Relaxed surfaces of ZnSiNi14 (I4/mmm)

Miller indices refer to the conventional cell with roughly a = 7.0 Å, c = 7.0 Å. A slab's termination, or an adsorbate's site, needn't be the most stable one. Unless it was free, the lattice is the bulk crystal's, which may come from another functional.

A (111) slab with H added as an adsorbate (HNi56Si4Zn4, net moment 34.7 μB), relaxed in r2SCAN with the first 32 atoms held:
65
Lattice="9.8546 0 0 4.9273 8.5614 0 0 0 20.0737" pbc="T T F"
Zn 9.855 0.035 5.629
Ni 2.515 0.025 5.791
Ni 7.34 0.025 5.791
Si 4.927 0.052 5.839
Ni 3.695 2.166 5.78
Ni 6.16 2.166 5.78
Ni 8.62 2.206 5.83
Ni 11.09 2.206 5.83
Ni 4.927 4.323 5.794
Ni 7.377 4.317 5.792
Ni 9.855 4.3 5.823
Ni 12.332 4.317 5.792
Ni 6.181 6.431 5.806
Ni 13.528 6.431 5.806
Ni 8.626 6.458 5.788
Ni 11.083 6.458 5.788
Ni 3.683 0.744 7.793
Ni 6.171 0.744 7.793
Ni 1.227 0.76 7.787
Ni 8.627 0.76 7.787
Ni 2.44 2.881 7.795
Zn 4.927 2.891 7.788
Ni 7.414 2.881 7.795
Si 9.855 2.887 7.789
Ni 3.698 5.047 7.802
Ni 6.156 5.047 7.802
Ni 8.62 5.015 7.765
Ni 11.089 5.015 7.765
Ni 4.927 7.177 7.805
Ni 7.393 7.173 7.752
Ni 9.855 7.186 7.775
Ni 12.316 7.173 7.752
Ni 2.465 1.468 9.822
Ni 4.927 1.455 9.798
Ni 7.39 1.468 9.822
Ni 9.855 1.462 9.767
Ni 3.697 3.629 9.81
Ni 6.157 3.629 9.81
Ni 8.623 3.594 9.774
Ni 11.086 3.594 9.774
Zn 9.855 5.748 9.784
Si 4.927 5.753 9.804
Ni 7.363 5.762 9.785
Ni 12.346 5.762 9.785
Ni 6.156 7.876 9.788
Ni 8.61 7.896 9.779
Ni 11.099 7.896 9.779
Ni 13.553 7.876 9.788
Si 4.927 0.028 11.732
Ni 2.521 0.053 11.781
Ni 7.334 0.053 11.781
Ni 3.701 2.181 11.782
Ni 6.154 2.181 11.782
Ni 8.601 2.203 11.769
Ni 11.108 2.203 11.769
Ni 4.927 4.335 11.788
Ni 7.422 4.312 11.785
Ni 9.855 4.318 11.777
Ni 12.287 4.312 11.785
Ni 6.158 6.432 11.785
Ni 13.551 6.432 11.785
Ni 8.621 6.481 11.787
Ni 11.088 6.481 11.787
Zn 9.855 0.042 11.938
H 4.927 5.76 12.744

A (111) slab with H added as an adsorbate (HNi56Si4Zn4, net moment 34.4 μB), relaxed in r2SCAN with the first 32 atoms held:
65
Lattice="9.8546 0 0 4.9273 8.5614 0 0 0 20.0737" pbc="T T F"
Zn 9.855 0.035 5.629
Ni 2.515 0.025 5.791
Ni 7.34 0.025 5.791
Si 4.927 0.052 5.839
Ni 3.695 2.166 5.78
Ni 6.16 2.166 5.78
Ni 8.62 2.206 5.83
Ni 11.09 2.206 5.83
Ni 4.927 4.323 5.794
Ni 7.377 4.317 5.792
Ni 9.855 4.3 5.823
Ni 12.332 4.317 5.792
Ni 6.181 6.431 5.806
Ni 13.528 6.431 5.806
Ni 8.626 6.458 5.788
Ni 11.083 6.458 5.788
Ni 3.683 0.744 7.793
Ni 6.171 0.744 7.793
Ni 1.227 0.76 7.787
Ni 8.627 0.76 7.787
Ni 2.44 2.881 7.795
Zn 4.927 2.891 7.788
Ni 7.414 2.881 7.795
Si 9.855 2.887 7.789
Ni 3.698 5.047 7.802
Ni 6.156 5.047 7.802
Ni 8.62 5.015 7.765
Ni 11.089 5.015 7.765
Ni 4.927 7.177 7.805
Ni 7.393 7.173 7.752
Ni 9.855 7.186 7.775
Ni 12.316 7.173 7.752
Ni 2.467 1.469 9.822
Ni 4.926 1.456 9.799
Ni 7.387 1.469 9.82
Ni 9.856 1.466 9.769
Ni 3.681 3.634 9.815
Ni 6.16 3.625 9.809
Ni 8.629 3.596 9.773
Ni 11.085 3.593 9.766
Zn 9.858 5.747 9.796
Si 4.928 5.753 9.784
Ni 7.369 5.759 9.778
Ni 12.343 5.76 9.773
Ni 6.156 7.882 9.787
Ni 8.612 7.895 9.78
Ni 11.1 7.891 9.784
Ni 13.554 7.883 9.786
Si 4.935 0.022 11.729
Ni 4.93 4.34 11.749
Ni 6.162 6.435 11.746
Ni 13.559 6.442 11.738
Ni 2.516 0.057 11.784
Ni 7.349 0.057 11.781
Ni 3.702 2.177 11.787
Ni 6.155 2.182 11.786
Ni 8.599 2.208 11.765
Ni 11.11 2.2 11.765
Ni 7.399 4.323 11.778
Ni 9.842 4.314 11.805
Ni 12.317 4.32 11.797
Ni 8.606 6.482 11.794
Ni 11.081 6.49 11.82
Zn 9.856 0.047 11.949
H 11.075 5.046 12.706
